Relaxed structures from a DFT study of bis(N,N'-diisopropylacetamidinato)manganese adsorbed on α-cristobalite SiO2(101) with 4.9 single silanols per nm²

They can include metastable forms and reference structures, such as a clean host or a free molecule. Learned potentials proposed many of the starting structures, and made any amorphous part.

A slab (C16H50MnN4O64Si32, net moment 5 μB), relaxed in r2SCAN+rVV10 with the first 40 atoms held:
167
Lattice="12.8567 0 0 -2.0524 12.6918 0 0 0 32" pbc="T T F"
H 7.08 2.814 5
H 3.353 5.987 5
H -0.375 9.16 5
H 8.755 12.333 5
H 1.73 0.184 5.474
H 10.859 3.357 5.474
H 7.132 6.53 5.474
H 3.405 9.703 5.474
O 5.86 1.102 6.332
O 2.133 4.275 6.332
O 11.262 7.448 6.332
O 7.535 10.621 6.332
Si 6.589 2.542 6.355
Si 2.862 5.715 6.355
Si -0.866 8.888 6.355
Si 8.264 12.061 6.355
Si 2.254 0.294 6.843
O 9.267 0.518 6.773
Si 11.383 3.467 6.843
O 5.539 3.691 6.773
Si 7.656 6.64 6.843
O 1.812 6.864 6.773
Si 3.929 9.813 6.843
O 10.941 10.037 6.773
O 0 2.816 6.898
O 9.129 5.989 6.898
O 5.402 9.162 6.898
O 1.675 12.335 6.898
Si 5.232 0.017 7.345
O 2.383 1.84 7.29
Si 1.505 3.19 7.345
O 11.512 5.013 7.29
Si 10.634 6.363 7.345
O 7.785 8.186 7.29
Si 6.907 9.536 7.345
O 4.058 11.358 7.29
O 7.806 2.577 7.414
O 4.078 5.75 7.414
O 0.351 8.923 7.414
O 9.48 12.096 7.414
Si 5.376 4.892 7.849
Si 1.654 8.066 7.847
Si 9.105 1.719 7.852
O 10.407 2.675 7.865
O 6.681 5.844 7.864
O 2.951 9.027 7.863
Si 10.783 11.239 7.851
O -0.775 12.198 7.861
O 5.262 0.664 8.823
O 1.502 3.835 8.827
O 10.653 6.982 8.831
O 6.889 10.177 8.822
O 5.168 4.297 9.336
O 1.489 7.479 9.341
O 8.915 1.15 9.353
O 10.631 10.659 9.35
Si 4.589 0.437 10.264
O 0.041 2.225 10.291
Si 0.844 3.629 10.284
O 9.141 5.437 10.342
Si 9.978 6.828 10.285
Si 6.266 9.962 10.293
O 1.754 11.712 10.254
O 5.498 8.544 10.359
O 3.567 1.642 10.591
O -0.161 4.843 10.633
O 9.019 8.092 10.551
O 5.24 11.176 10.624
Si 9.399 1.375 10.882
Si 5.667 4.519 10.859
Si 1.996 7.703 10.862
Si -1.756 10.912 10.88
O 10.858 0.739 11.134
O 7.128 3.864 11.08
O 3.447 7.074 11.136
O 9.526 2.947 11.243
O 5.823 6.074 11.226
O 2.103 9.278 11.22
O -0.29 10.291 11.174
O -1.631 12.488 11.204
O 5.736 0.46 11.407
Si 12.399 1.138 11.387
O 2.023 3.63 11.394
Si 8.655 4.297 11.387
O 11.153 6.821 11.399
O 7.466 10.069 11.364
Si 1.265 10.646 11.376
Si 4.998 7.458 11.474
Si 3.343 2.765 11.738
O 8.338 0.616 11.848
O 4.615 3.758 11.834
Si -0.363 5.99 11.764
O 0.91 6.977 11.818
Si 8.769 9.171 11.752
O 10.044 10.18 11.848
Si 5.018 12.306 11.758
O 12.558 1.736 12.891
O 8.907 4.809 12.917
O 1.531 11.28 12.863
O 5.252 7.978 12.954
O 8.504 8.436 13.129
H 2.465 11.301 13.123
H 3.317 1.119 13.249
H 0.597 1.957 13.173
O 3.031 2.036 13.165
H 8.605 5.694 13.16
O 4.668 11.633 13.206
O -0.515 5.362 13.258
H 11.573 4.794 13.377
H -1.182 8.467 13.497
H 5.229 10.92 13.544
H 1.895 8.259 13.729
H 6.315 4.761 13.923
H 7.343 11.801 14.012
H 2.719 6.782 14.244
Mn 6.843 8.123 14.163
H 9.435 8.085 14.435
H 4.329 8.386 14.359
H 8.524 10.543 14.394
C -1.151 8.862 14.513
H 11.06 9.744 14.548
H 5.222 5.987 14.573
C 2.066 7.595 14.574
H -0.133 9.184 14.727
C 5.849 5.13 14.837
C 7.904 11.333 14.823
H 1.112 7.155 14.86
H 5.197 4.343 15.221
N 9.835 7.554 15.228
H 8.566 12.091 15.246
N 7.775 6.563 15.33
N 4.01 8.795 15.253
N 6.069 9.776 15.328
H -1.03 6.914 15.396
C 11.237 7.829 15.529
C 9.047 6.569 15.679
C 2.7 8.353 15.726
C 4.849 9.678 15.813
C 6.904 5.507 15.866
C 6.986 10.776 15.903
H 9.6 4.543 15.973
H 2.081 9.23 15.952
H 7.485 4.605 16.079
H 6.412 11.614 16.312
C 9.669 5.488 16.516
H 4.215 11.566 16.546
H 8.391 9.306 16.625
H 10.718 5.686 16.71
H 3.327 6.545 16.721
C 4.33 10.546 16.923
H 5.701 6.917 16.965
C 2.806 7.472 16.968
C 11.414 8.358 16.951
C 7.801 10.135 17.025
H 10.896 9.314 17.059
C 6.264 6.002 17.162
H -0.383 8.519 17.16
H 1.808 7.214 17.329
H 3.363 10.21 17.28
H 9.151 5.361 17.466
H 8.486 10.86 17.468
H 5.578 5.258 17.574
H 11.019 7.672 17.701
H 3.348 7.962 17.779
H 7.159 9.736 17.814
H 5.024 10.581 17.761
H 7.019 6.233 17.916

A slab (C16H50MnN4O64Si32, net moment 5 μB), relaxed in r2SCAN+rVV10 with the first 40 atoms held:
167
Lattice="12.8567 0 0 -2.0524 12.6918 0 0 0 32" pbc="T T F"
H 7.08 2.814 5
H 3.353 5.987 5
H -0.375 9.16 5
H 8.755 12.333 5
H 1.73 0.184 5.474
H 10.859 3.357 5.474
H 7.132 6.53 5.474
H 3.405 9.703 5.474
O 5.86 1.102 6.332
O 2.133 4.275 6.332
O 11.262 7.448 6.332
O 7.535 10.621 6.332
Si 6.589 2.542 6.355
Si 2.862 5.715 6.355
Si -0.866 8.888 6.355
Si 8.264 12.061 6.355
Si 2.254 0.294 6.843
O 9.267 0.518 6.773
Si 11.383 3.467 6.843
O 5.539 3.691 6.773
Si 7.656 6.64 6.843
O 1.812 6.864 6.773
Si 3.929 9.813 6.843
O 10.941 10.037 6.773
O 0 2.816 6.898
O 9.129 5.989 6.898
O 5.402 9.162 6.898
O 1.675 12.335 6.898
Si 5.232 0.017 7.345
O 2.383 1.84 7.29
Si 1.505 3.19 7.345
O 11.512 5.013 7.29
Si 10.634 6.363 7.345
O 7.785 8.186 7.29
Si 6.907 9.536 7.345
O 4.058 11.358 7.29
O 7.806 2.577 7.414
O 4.078 5.75 7.414
O 0.351 8.923 7.414
O 9.48 12.096 7.414
Si 1.648 8.066 7.847
Si 9.104 1.718 7.857
O 10.408 2.672 7.864
Si 5.377 4.894 7.857
O 6.682 5.845 7.863
O 2.952 9.018 7.865
Si 10.781 11.239 7.853
O -0.774 12.195 7.863
O 5.248 0.658 8.824
O 1.531 3.825 8.826
O 10.656 6.995 8.826
O 6.946 10.161 8.829
O 1.413 7.488 9.335
O 8.908 1.155 9.362
O 5.18 4.353 9.369
O 10.603 10.674 9.355
O 0.055 2.159 10.225
O 9.188 5.327 10.234
O 5.45 8.509 10.222
O 1.748 11.676 10.239
Si 4.583 0.404 10.266
Si 0.844 3.573 10.257
Si 9.972 6.748 10.262
Si 6.271 9.906 10.269
O 3.566 1.611 10.611
O -0.18 4.776 10.586
O 8.958 7.958 10.587
O 5.263 11.134 10.573
Si 9.361 1.353 10.907
Si 5.628 4.566 10.914
Si 1.904 7.681 10.863
Si 11.057 10.885 10.897
O 3.368 7.042 11.059
O 10.841 0.763 11.157
O 7.099 3.956 11.166
O -0.326 10.284 11.162
O 9.456 2.918 11.3
O 5.726 6.122 11.336
O 2.033 9.241 11.261
O -1.689 12.451 11.282
O 5.746 0.419 11.389
Si 12.389 1.137 11.377
O 1.992 3.585 11.399
Si 8.651 4.313 11.387
O 11.127 6.752 11.394
Si 4.888 7.511 11.375
O 7.418 9.902 11.406
Si 1.229 10.636 11.378
Si -0.407 5.892 11.738
Si 5.007 12.227 11.737
Si 3.324 2.736 11.751
O 4.577 3.753 11.845
O 0.856 6.899 11.82
Si 8.76 9.064 11.763
O 9.998 10.105 11.828
O 8.321 0.546 11.85
O -0.237 1.849 12.831
O 8.869 5.025 12.839
O 5.057 8.329 12.753
O 1.488 11.314 12.841
H 2.409 11.291 13.142
O 4.63 11.458 13.122
H 0.669 1.807 13.167
O 2.989 2.017 13.177
H -0.449 4.231 13.238
H 9.779 5.065 13.163
O -0.708 5.157 13.161
H 8.445 7.386 13.204
O 8.636 8.331 13.199
H 4.944 10.546 13.216
H 3.358 1.139 13.326
H 4.899 7.909 13.66
H 6.481 6.127 13.831
H 4.077 5.528 14.103
H 2.215 6.483 14.069
H 7.375 10.587 14.147
H 8.34 12.06 14.324
H 1.327 7.965 14.445
H 6.283 4.503 14.487
C 6.127 5.562 14.694
C 2.027 7.229 14.839
C 7.582 11.437 14.804
H 6.666 12.019 14.907
C 4.661 5.854 14.979
H 1.583 9.937 15.056
N 4.515 7.297 15.169
C 3.296 7.885 15.287
H 9.259 9.336 15.32
H 3.348 11.699 15.281
H 6.741 5.838 15.557
H 10.158 10.834 15.596
H 1.533 6.726 15.673
N 3.369 9.102 15.784
H 4.326 3.989 16.028
C 2.216 9.974 15.953
C 9.387 10.176 16.004
C 2.719 11.401 16.122
C 4.191 5.06 16.195
C 8.062 10.925 16.156
H 1.884 12.099 16.207
Mn 5.404 8.851 16.319
H 3.137 5.235 16.415
N 7.029 10.072 16.721
H 8.222 11.794 16.81
H 0.97 8.552 17.042
H 9.741 9.787 16.961
H 3.323 11.477 17.031
H 4.774 5.351 17.072
C 1.372 9.559 17.157
H 0.532 10.244 17.291
C 6.901 9.867 18.031
H 1.983 9.58 18.062
N 5.954 8.979 18.333
H 8.782 10.587 18.778
H 3.872 7.48 18.984
C 7.728 10.598 19.051
H 7.419 11.645 19.097
H 5.358 6.579 19.312
H 3.763 9.978 19.576
C 4.726 7.396 19.663
C 5.502 8.706 19.68
H 7.617 10.168 20.044
C 4.631 9.839 20.225
H 5.18 10.782 20.256
H 6.362 8.576 20.354
H 4.351 7.145 20.657
H 4.276 9.616 21.234

A slab (C16H50MnN4O64Si32, net moment 5 μB), relaxed in r2SCAN+rVV10 with the first 40 atoms held:
167
Lattice="12.8567 0 0 -2.0524 12.6918 0 0 0 32" pbc="T T F"
H 7.08 2.814 5
H 3.353 5.987 5
H -0.375 9.16 5
H 8.755 12.333 5
H 1.73 0.184 5.474
H 10.859 3.357 5.474
H 7.132 6.53 5.474
H 3.405 9.703 5.474
O 5.86 1.102 6.332
O 2.133 4.275 6.332
O 11.262 7.448 6.332
O 7.535 10.621 6.332
Si 6.589 2.542 6.355
Si 2.862 5.715 6.355
Si -0.866 8.888 6.355
Si 8.264 12.061 6.355
Si 2.254 0.294 6.843
O 9.267 0.518 6.773
Si 11.383 3.467 6.843
O 5.539 3.691 6.773
Si 7.656 6.64 6.843
O 1.812 6.864 6.773
Si 3.929 9.813 6.843
O 10.941 10.037 6.773
O 0 2.816 6.898
O 9.129 5.989 6.898
O 5.402 9.162 6.898
O 1.675 12.335 6.898
Si 5.232 0.017 7.345
O 2.383 1.84 7.29
Si 1.505 3.19 7.345
O 11.512 5.013 7.29
Si 10.634 6.363 7.345
O 7.785 8.186 7.29
Si 6.907 9.536 7.345
O 4.058 11.358 7.29
O 7.806 2.577 7.414
O 4.078 5.75 7.414
O 0.351 8.923 7.414
O 9.48 12.096 7.414
Si 1.651 8.066 7.85
Si 9.104 1.719 7.856
O 10.409 2.672 7.864
Si 5.375 4.893 7.853
O 6.682 5.843 7.865
O 2.954 9.02 7.864
Si 10.78 11.239 7.852
O -0.774 12.193 7.863
O 5.266 0.658 8.823
O 1.537 3.828 8.824
O 6.957 10.179 8.819
O 10.636 6.953 8.85
O 8.901 1.16 9.359
O 5.15 4.342 9.356
O 1.449 7.507 9.351
O 10.592 10.672 9.354
O 0.047 2.169 10.208
O 5.538 8.445 10.184
Si 6.282 9.884 10.246
O 1.738 11.668 10.202
Si 4.587 0.386 10.254
Si 0.85 3.578 10.257
Si 10.009 6.718 10.321
O 9.206 5.313 10.351
O 3.573 1.591 10.6
O -0.15 4.798 10.585
O 5.218 11.058 10.566
O 9.014 7.951 10.652
Si 9.36 1.335 10.904
Si 5.637 4.508 10.891
Si 1.942 7.713 10.879
Si 11.062 10.891 10.888
O 10.843 0.737 11.124
O 7.093 3.853 11.086
O 3.421 7.103 11.08
O -0.324 10.276 11.139
O 5.766 6.061 11.331
Si 4.965 7.462 11.346
O 2.061 9.276 11.276
O -1.676 12.459 11.262
O 5.742 0.363 11.387
Si 12.384 1.138 11.354
O 9.438 2.877 11.363
O 2.003 3.556 11.391
O 11.185 6.739 11.432
O 7.423 9.924 11.389
Si 1.223 10.651 11.361
Si 8.618 4.274 11.456
Si 3.327 2.705 11.749
Si 5.006 12.173 11.719
O 8.326 0.48 11.817
O 4.585 3.719 11.841
Si -0.33 5.896 11.772
O 0.912 6.93 11.837
Si 8.761 9.094 11.771
O 10.013 10.117 11.841
O -0.284 1.853 12.806
O 5.147 8.242 12.772
O 1.452 11.375 12.81
O 8.775 4.982 12.891
H 0.619 1.927 13.141
O 4.686 11.413 13.129
H 3.247 1.025 13.221
O 3.027 1.964 13.169
H 12.064 4.269 13.224
O -0.417 5.156 13.207
H 6.004 8.124 13.203
O 8.415 8.436 13.215
H 4.933 10.479 13.173
H 2.353 11.316 13.157
H 6.365 2.243 13.277
H 8.946 7.691 13.518
H 8.329 4.609 13.713
H 6.936 6.413 14.062
H 8.743 0.391 14.317
H 6.678 0.837 14.316
C 6.481 1.905 14.31
H 5.58 4.367 14.313
H 11.06 1.219 14.602
H 10.608 6.439 14.593
H 5.525 2.087 14.803
C 7.578 2.684 14.968
C 6.443 6.196 15.01
H 11.294 8.026 14.982
N 7.506 4.031 15.118
H 5.5 6.744 15.058
C 6.207 4.7 15.153
C 9.06 0.767 15.296
H 8.827 12.287 15.282
C 10.573 0.638 15.384
N 8.708 2.178 15.416
C 10.667 7.215 15.361
H 9.666 7.609 15.552
H -0.118 5.395 15.695
H 7.092 6.548 15.818
H 0.463 7.002 16.139
H 7.295 0.021 16.337
H 6.596 11.576 16.285
H 10.922 1.004 16.355
Mn 9.208 3.951 16.412
C 6.33 12.63 16.385
C 5.475 4.411 16.463
H 4.496 4.895 16.482
C -0.171 6.171 16.46
H 5.328 3.34 16.619
C 11.239 6.624 16.647
N 10.398 5.519 17.064
H 6.068 4.792 17.299
H 8.704 0.284 17.37
H 0.232 5.768 17.391
H 11.222 7.415 17.409
C 10.08 5.287 18.337
N 9.259 4.249 18.49
H 7.539 2.272 18.864
H 9.154 1.718 19.322
H 11.67 6.306 19.36
C 10.6 6.128 19.469
H 10.107 7.103 19.469
C 8.317 2.347 19.629
H 6.776 4.619 19.568
C 8.762 3.796 19.773
C 7.608 4.666 20.274
H 7.911 5.71 20.367
H 10.419 5.66 20.433
H 9.565 3.823 20.524
H 7.916 1.962 20.568
H 7.252 4.324 21.248

A slab (C16H50MnN4O64Si32, net moment 5 μB), relaxed in r2SCAN+rVV10 with the first 40 atoms held:
167
Lattice="12.8567 0 0 -2.0524 12.6918 0 0 0 32" pbc="T T F"
H 7.08 2.814 5
H 3.353 5.987 5
H -0.375 9.16 5
H 8.755 12.333 5
H 1.73 0.184 5.474
H 10.859 3.357 5.474
H 7.132 6.53 5.474
H 3.405 9.703 5.474
O 5.86 1.102 6.332
O 2.133 4.275 6.332
O 11.262 7.448 6.332
O 7.535 10.621 6.332
Si 6.589 2.542 6.355
Si 2.862 5.715 6.355
Si -0.866 8.888 6.355
Si 8.264 12.061 6.355
Si 2.254 0.294 6.843
O 9.267 0.518 6.773
Si 11.383 3.467 6.843
O 5.539 3.691 6.773
Si 7.656 6.64 6.843
O 1.812 6.864 6.773
Si 3.929 9.813 6.843
O 10.941 10.037 6.773
O 0 2.816 6.898
O 9.129 5.989 6.898
O 5.402 9.162 6.898
O 1.675 12.335 6.898
Si 5.232 0.017 7.345
O 2.383 1.84 7.29
Si 1.505 3.19 7.345
O 11.512 5.013 7.29
Si 10.634 6.363 7.345
O 7.785 8.186 7.29
Si 6.907 9.536 7.345
O 4.058 11.358 7.29
O 7.806 2.577 7.414
O 4.078 5.75 7.414
O 0.351 8.923 7.414
O 9.48 12.096 7.414
Si 1.646 8.064 7.848
Si 10.783 11.238 7.85
Si 9.106 1.72 7.858
O 10.409 2.674 7.864
Si 5.375 4.892 7.854
O 6.68 5.845 7.865
O 2.953 9.015 7.866
O -0.775 12.197 7.863
O 5.258 0.65 8.828
O 1.534 3.85 8.811
O 10.662 7.003 8.824
O 6.92 10.151 8.84
O 1.398 7.488 9.335
O 10.617 10.657 9.347
O 8.933 1.168 9.371
O 5.163 4.331 9.355
O 0.103 2.147 10.197
Si 0.863 3.578 10.243
O 9.213 5.321 10.217
Si 4.62 0.381 10.281
Si 9.995 6.74 10.265
O 5.459 8.515 10.297
Si 6.282 9.913 10.302
O 1.812 11.639 10.261
O 3.58 1.571 10.625
O -0.176 4.758 10.594
O 8.973 7.94 10.607
O 5.29 11.138 10.656
Si 9.41 1.378 10.907
Si 5.649 4.516 10.89
Si 1.923 7.645 10.856
Si -1.751 10.864 10.877
O 3.389 6.993 10.986
O 7.125 3.9 11.083
O -0.279 10.259 11.133
O 10.89 0.781 11.157
O 9.509 2.939 11.312
O 5.76 6.071 11.315
O 2.081 9.201 11.274
O -1.649 12.432 11.254
O 5.786 0.415 11.398
Si 12.45 1.128 11.355
O 2.031 3.599 11.359
Si 8.656 4.31 11.361
O 11.153 6.745 11.393
Si 4.897 7.434 11.372
O 7.456 9.895 11.416
Si 1.275 10.598 11.389
Si 3.335 2.724 11.735
Si -0.389 5.876 11.75
O 4.619 3.699 11.839
O 0.889 6.865 11.828
Si 8.803 9.061 11.769
O 10.05 10.089 11.817
Si 5.059 12.261 11.81
O 8.383 0.577 11.868
O -0.135 1.829 12.807
O 8.783 5.043 12.809
O 5.039 8.019 12.877
O 1.505 11.256 12.862
H 4.835 8.945 13.044
H 0.789 1.81 13.102
H 8.13 11.733 13.116
O 2.903 2.049 13.156
O -0.709 5.138 13.166
H 9.669 5.091 13.191
O 8.709 8.377 13.233
H 2.418 11.268 13.182
O 4.746 11.545 13.218
H -0.418 4.223 13.252
H 8.303 7.505 13.285
H 3.403 1.297 13.487
H 5.354 11.6 14.044
C 8.495 11.706 14.146
H 10.688 1.687 14.196
H 9.395 12.315 14.198
H 8.749 10.671 14.368
H 6.731 9.57 14.502
H 5.722 2.012 14.582
H 8.8 3.197 14.738
H 4.586 3.348 14.838
H 4.268 9.803 15.048
C 7.412 12.208 15.047
C 10.36 1.779 15.238
H 10.341 3.945 15.204
C 5.368 2.752 15.31
C 9.657 3.118 15.408
N 6.311 11.461 15.358
H 3.98 0.363 15.535
C 6.399 9.998 15.458
N 9.41 0.724 15.555
H 6.208 3.404 15.553
H 2.842 1.708 15.802
H 4.999 8.38 15.802
C 5.007 9.47 15.78
H 12.286 2.502 15.922
H 12.108 0.744 16.029
C 11.585 1.694 16.146
C 3.667 1.142 16.239
H 9.298 3.222 16.437
H 8.387 9.924 16.365
C 7.374 9.564 16.55
C 4.856 2.049 16.562
H 7.414 8.475 16.622
Mn 7.702 0.285 16.681
H 4.689 9.842 16.759
H 3.304 0.635 17.136
N 5.944 1.288 17.135
H 11.278 1.785 17.191
H 4.518 2.827 17.262
H 7.044 9.961 17.515
C 6.067 0.992 18.426
N 7.173 0.297 18.694
H 4.209 1.882 19.069
H 7.427 11.882 19.405
C 5.093 1.411 19.49
H 5.341 10.401 19.467
C 5.449 12.487 20.011
H 4.778 0.55 20.081
H 9.405 0.825 20.072
H 3.817 11.048 20.077
H 5.565 2.117 20.177
C 4.9 11.073 20.208
C 6.963 12.503 20.177
H 7.069 0.445 20.785
H 5.136 10.69 21.203
H 7.259 12.113 21.153

A slab (C16H50MnN4O64Si32, net moment 5 μB), relaxed in r2SCAN+rVV10 with the first 40 atoms held:
167
Lattice="12.8567 0 0 -2.0524 12.6918 0 0 0 32" pbc="T T F"
H 7.08 2.814 5
H 3.353 5.987 5
H -0.375 9.16 5
H 8.755 12.333 5
H 1.73 0.184 5.474
H 10.859 3.357 5.474
H 7.132 6.53 5.474
H 3.405 9.703 5.474
O 5.86 1.102 6.332
O 2.133 4.275 6.332
O 11.262 7.448 6.332
O 7.535 10.621 6.332
Si 6.589 2.542 6.355
Si 2.862 5.715 6.355
Si -0.866 8.888 6.355
Si 8.264 12.061 6.355
Si 2.254 0.294 6.843
O 9.267 0.518 6.773
Si 11.383 3.467 6.843
O 5.539 3.691 6.773
Si 7.656 6.64 6.843
O 1.812 6.864 6.773
Si 3.929 9.813 6.843
O 10.941 10.037 6.773
O 0 2.816 6.898
O 9.129 5.989 6.898
O 5.402 9.162 6.898
O 1.675 12.335 6.898
Si 5.232 0.017 7.345
O 2.383 1.84 7.29
Si 1.505 3.19 7.345
O 11.512 5.013 7.29
Si 10.634 6.363 7.345
O 7.785 8.186 7.29
Si 6.907 9.536 7.345
O 4.058 11.358 7.29
O 7.806 2.577 7.414
O 4.078 5.75 7.414
O 0.351 8.923 7.414
O 9.48 12.096 7.414
Si 9.102 1.717 7.85
Si 1.652 8.066 7.847
O 10.408 2.67 7.867
Si 5.379 4.892 7.856
O 6.68 5.848 7.864
O 2.953 9.021 7.863
Si 10.78 11.237 7.854
O -0.776 12.195 7.863
O 5.234 0.682 8.819
O 1.51 3.824 8.826
O 10.661 6.985 8.834
O 6.948 10.19 8.817
O 8.866 1.135 9.337
O 1.466 7.479 9.338
O 5.206 4.327 9.364
O 10.604 10.653 9.351
O 5.531 8.482 10.198
O 1.742 11.695 10.201
Si 4.579 0.418 10.267
O 0.08 2.191 10.31
Si 0.857 3.61 10.283
O 9.223 5.318 10.272
Si 10.009 6.735 10.285
Si 6.285 9.915 10.254
O -0.14 4.833 10.612
O 8.99 7.946 10.615
O 5.24 11.096 10.599
O 3.558 1.601 10.674
Si 9.382 1.313 10.861
Si 5.684 4.52 10.902
Si 1.964 7.713 10.86
Si 11.081 10.872 10.885
O 10.852 0.677 11.016
O 3.44 7.108 11.095
O -0.302 10.266 11.142
O 7.154 3.911 11.159
O 2.092 9.282 11.207
O -1.665 12.441 11.244
O 9.517 2.872 11.258
O 5.796 6.083 11.3
Si 1.249 10.65 11.345
O 5.758 0.411 11.376
Si 12.367 1.102 11.373
O 2.049 3.656 11.374
Si 8.709 4.26 11.396
O 11.158 6.759 11.424
Si 4.984 7.475 11.352
O 7.441 9.943 11.385
Si 8.763 9.084 11.747
Si 5.018 12.231 11.735
O 8.348 0.524 11.828
Si 3.335 2.767 11.777
O 4.634 3.727 11.845
Si -0.345 5.942 11.783
O 0.919 6.956 11.83
O 10.033 10.08 11.834
O 5.209 8.216 12.793
O 1.506 11.323 12.802
O 12.39 1.702 12.875
O 8.958 4.911 12.872
H 6.111 8.165 13.14
H 2.427 11.37 13.095
O 2.936 2.144 13.23
H 9.863 4.836 13.204
O -0.617 5.26 13.219
H 2.801 5.506 13.189
O 8.407 8.377 13.174
O 4.663 11.51 13.155
H 0.377 1.857 13.311
H 4.978 10.605 13.271
H 8.809 7.521 13.353
H 3.176 1.251 13.54
H 0.122 4.872 13.745
H -0.959 12.026 13.749
H 3.609 6.791 14.096
C 3.131 5.816 14.181
H 6.269 1.837 14.339
H 5.69 3.502 14.324
H 3.877 5.095 14.529
H 1.235 6.593 14.754
H -1.595 10.77 14.817
C -1.149 11.766 14.791
C 6.239 2.765 14.915
H 7.265 3.121 15.038
C 1.96 5.864 15.147
H 0.831 11.098 15.115
N 1.367 4.525 15.19
H -1.875 12.48 15.19
H 11.128 1.349 15.275
H 10.526 2.998 15.26
N 2.74 0.472 15.501
Mn 2.21 2.582 15.535
C 0.145 11.812 15.587
H 3.866 12.615 15.555
C 3.974 0.761 15.927
C 10.759 2.154 15.913
H -0.458 6.285 15.923
H 2.63 11.413 15.927
C 0.296 4.264 15.973
N 4.197 2.061 16.099
H 11.158 5.043 16.085
C 2.985 12.412 16.166
C 5.553 2.562 16.269
N 0.178 2.998 16.311
H 9.834 1.825 16.393
C -0.689 5.328 16.383
H 5.009 4.64 16.48
C 2.418 6.338 16.526
H 2.932 7.3 16.452
H 6.143 1.841 16.85
C 11.814 2.526 16.956
H 3.109 5.613 16.96
C -0.067 11.378 17.037
C 5.527 3.867 17.052
H -0.527 10.388 17.082
H 12.462 0.493 17.24
H 6.541 4.219 17.249
H 1.581 6.457 17.215
H 3.304 12.424 17.21
H -0.695 5.451 17.468
H 11.404 3.319 17.596
H 0.879 11.335 17.58
H -0.716 12.083 17.557
C 12.129 1.336 17.847
H 5.009 3.74 18.005
H 11.241 1.024 18.401
H 0.062 1.578 18.56

A slab (C16H50MnN4O64Si32, net moment 5 μB), relaxed in r2SCAN+rVV10 with the first 40 atoms held:
167
Lattice="12.8567 0 0 -2.0524 12.6918 0 0 0 32" pbc="T T F"
H 7.08 2.814 5
H 3.353 5.987 5
H -0.375 9.16 5
H 8.755 12.333 5
H 1.73 0.184 5.474
H 10.859 3.357 5.474
H 7.132 6.53 5.474
H 3.405 9.703 5.474
O 5.86 1.102 6.332
O 2.133 4.275 6.332
O 11.262 7.448 6.332
O 7.535 10.621 6.332
Si 6.589 2.542 6.355
Si 2.862 5.715 6.355
Si -0.866 8.888 6.355
Si 8.264 12.061 6.355
Si 2.254 0.294 6.843
O 9.267 0.518 6.773
Si 11.383 3.467 6.843
O 5.539 3.691 6.773
Si 7.656 6.64 6.843
O 1.812 6.864 6.773
Si 3.929 9.813 6.843
O 10.941 10.037 6.773
O 0 2.816 6.898
O 9.129 5.989 6.898
O 5.402 9.162 6.898
O 1.675 12.335 6.898
Si 5.232 0.017 7.345
O 2.383 1.84 7.29
Si 1.505 3.19 7.345
O 11.512 5.013 7.29
Si 10.634 6.363 7.345
O 7.785 8.186 7.29
Si 6.907 9.536 7.345
O 4.058 11.358 7.29
O 7.806 2.577 7.414
O 4.078 5.75 7.414
O 0.351 8.923 7.414
O 9.48 12.096 7.414
Si 10.778 11.237 7.849
Si 9.104 1.718 7.853
O 10.408 2.672 7.863
Si 5.379 4.893 7.851
O 6.678 5.851 7.863
Si 1.651 8.068 7.854
O 2.955 9.021 7.861
O -0.776 12.194 7.864
O 5.269 0.65 8.827
O 1.531 3.799 8.841
O 10.619 6.984 8.829
O 6.947 10.177 8.825
O 10.595 10.645 9.344
O 8.913 1.138 9.35
O 5.198 4.329 9.356
O 1.476 7.527 9.368
Si 4.562 0.415 10.248
O 5.45 8.521 10.214
Si 6.248 9.933 10.248
O 1.688 11.709 10.217
O -0.025 2.245 10.296
Si 0.835 3.619 10.284
Si 9.979 6.771 10.292
O 9.181 5.368 10.367
O 3.541 1.619 10.571
O -0.127 4.869 10.591
O 8.948 7.981 10.611
O 5.208 11.123 10.575
Si 8.935 1.69 10.877
Si 5.258 4.864 10.885
Si 1.537 8.056 10.9
Si 10.623 11.21 10.861
O 9.759 12.569 10.931
O 8.088 3.051 10.98
O 4.404 6.232 11.018
O 0.695 9.425 11.056
Si 4.538 7.801 11.35
O -0.737 11.564 11.349
O 5.693 0.388 11.404
Si 11.937 1.424 11.368
O 10.432 2.013 11.387
O 1.981 3.538 11.433
O 6.743 5.206 11.401
O 11.179 6.857 11.364
O 3.046 8.41 11.373
O 7.371 9.928 11.413
Si 0.771 11.001 11.358
Si 8.258 4.594 11.477
Si 4.971 12.224 11.738
O 8.282 0.54 11.823
Si 3.334 2.703 11.756
O 4.576 3.737 11.828
Si -0.392 5.945 11.787
Si 8.709 9.085 11.764
O 9.973 10.095 11.841
O 0.911 6.927 11.861
O 12.598 1.48 12.85
O 5.177 8.145 12.817
O 1.364 11.414 12.826
O 8.84 4.753 12.945
H 6.132 8.032 12.932
H 2.313 11.313 12.974
H 0.207 2.274 13.137
H 3.135 0.994 13.182
O 3.201 1.958 13.192
O -0.683 5.251 13.178
O 8.369 8.399 13.199
O 4.657 11.471 13.151
H 5.005 10.578 13.258
H 2.235 4.767 13.481
H 8.979 7.758 13.601
H 9.923 1.179 13.999
H -0.734 7.614 14
H 8.805 2.538 14.104
H 5.752 4.447 14.073
Mn 10.456 4.854 14.09
H 10.913 8.906 14.076
H 7.935 5.465 14.329
H 0.123 4.435 14.354
C 2.43 4.979 14.531
C 9.276 1.734 14.678
H 3.503 5.07 14.666
C -1.252 8.304 14.666
H 1.968 5.945 14.76
H 5.137 6.808 14.888
H 8.491 1.062 15.031
N 0.462 3.733 15.032
H 6.742 3.409 15.1
C 5.983 4.192 15.109
H -0.508 8.978 15.096
H 2.405 2.96 15.23
N 9.856 6.655 15.211
N 11.111 3.218 15.346
N 7.716 5.855 15.259
C 1.862 3.889 15.43
C 12.374 2.941 15.569
H 5.08 3.784 15.563
H 12.486 0.833 15.805
C 10.08 2.295 15.843
C 8.702 6.559 15.837
C 10.891 7.543 15.776
C 6.466 5.414 15.878
H -0.458 6.012 15.947
C 5.425 6.529 15.902
C -0.01 1.725 16.319
H 1.074 1.68 16.338
H 10.542 1.453 16.363
H 8.729 3.893 16.374
H 4.53 6.204 16.436
H 5.807 7.423 16.397
H 10.421 8.286 16.428
C -0.969 6.728 16.595
C 9.2 3.03 16.848
C 2.011 4.269 16.901
H 6.684 5.102 16.907
H -0.212 7.379 17.04
H 8.208 8.263 17.026
H 1.539 5.234 17.095
H 8.411 2.375 17.223
H 3.07 4.348 17.157
C 8.428 7.202 17.167
H 12.472 1.703 17.343
H 11.397 6.165 17.392
H 1.563 3.53 17.568
H 9.791 3.389 17.695
H 7.574 6.751 17.662
H 9.294 7.125 17.82
